Relaxed structures: P4/mmm FePt(001) on Pm-3m SrTiO3(100)

2 cells of FePt(001) on 1 of SrTiO3(100), with [1-10] along [010]; the film is strained by +1.2% and +1.2% in the plane and −1.3% along its normal. The learned potential PET-MAD placed the film on the substrate, for up to three pairs of terminations. DFT then relaxed up to 6 Å on each side of the interface, with the rest of the substrate held and the rest of the film rigid, and the same atoms of each slab alone.

The interface (8 Fe, 15 O, 8 Pt, 5 Sr and 5 Ti atoms), relaxed in r2SCAN+rVV10:
41
Lattice="3.902 0 0 0 3.902 0 0 0 46.08" pbc="T T F"
O 1.948 1.948 6.925
Sr 0.004 0.002 7.134
Ti 1.952 1.952 8.826
O 3.901 1.949 8.871
O 1.95 3.9 8.87
O 1.95 1.949 10.837
Sr 0.002 0.001 10.879
O 1.951 0 12.772
O 0 1.951 12.772
Ti 1.951 1.951 12.772
Sr 0 0 14.723
O 1.951 1.951 14.723
O 1.951 0 16.674
O 0 1.951 16.674
Ti 1.951 1.951 16.674
Sr 0 0 18.625
O 1.951 1.951 18.625
O 1.954 0.001 20.576
O 0.002 1.952 20.576
Ti 1.947 1.951 20.572
Sr 3.899 0.001 22.51
O 1.953 1.952 22.515
O 1.953 0.001 24.459
O 0.001 1.952 24.459
Ti 1.952 1.952 24.458
Fe 1.952 0.002 26.389
Fe 0.001 1.953 26.389
Pt 0.001 0.002 28.177
Pt 1.952 1.953 28.175
Fe 1.952 0.003 30.013
Fe 0.001 1.952 30.013
Pt 0.001 0.002 31.838
Pt 1.952 1.953 31.838
Fe 1.952 0.002 33.668
Fe 0.001 1.953 33.668
Pt 0.001 0.002 35.499
Pt 1.952 1.953 35.499
Fe 1.952 0.002 37.33
Fe 0.001 1.953 37.33
Pt 0.001 0.002 39.16
Pt 1.952 1.953 39.16

The strained slab of P4/mmm FePt(001) alone (8 Fe and 8 Pt atoms), relaxed in r2SCAN+rVV10:
16
Lattice="3.902 0 0 0 3.902 0 0 0 25.92" pbc="T T F"
Fe 1.953 0.003 6.573
Fe 0.002 1.954 6.573
Pt 0.002 0.003 8.371
Pt 1.953 1.954 8.371
Fe 1.953 0.003 10.213
Fe 0.002 1.954 10.213
Pt 0.002 0.003 12.045
Pt 1.953 1.954 12.045
Fe 1.953 0.003 13.875
Fe 0.002 1.954 13.875
Pt 0.002 0.003 15.706
Pt 1.953 1.954 15.706
Fe 1.953 0.003 17.537
Fe 0.002 1.954 17.537
Pt 0.002 0.003 19.367
Pt 1.953 1.954 19.367
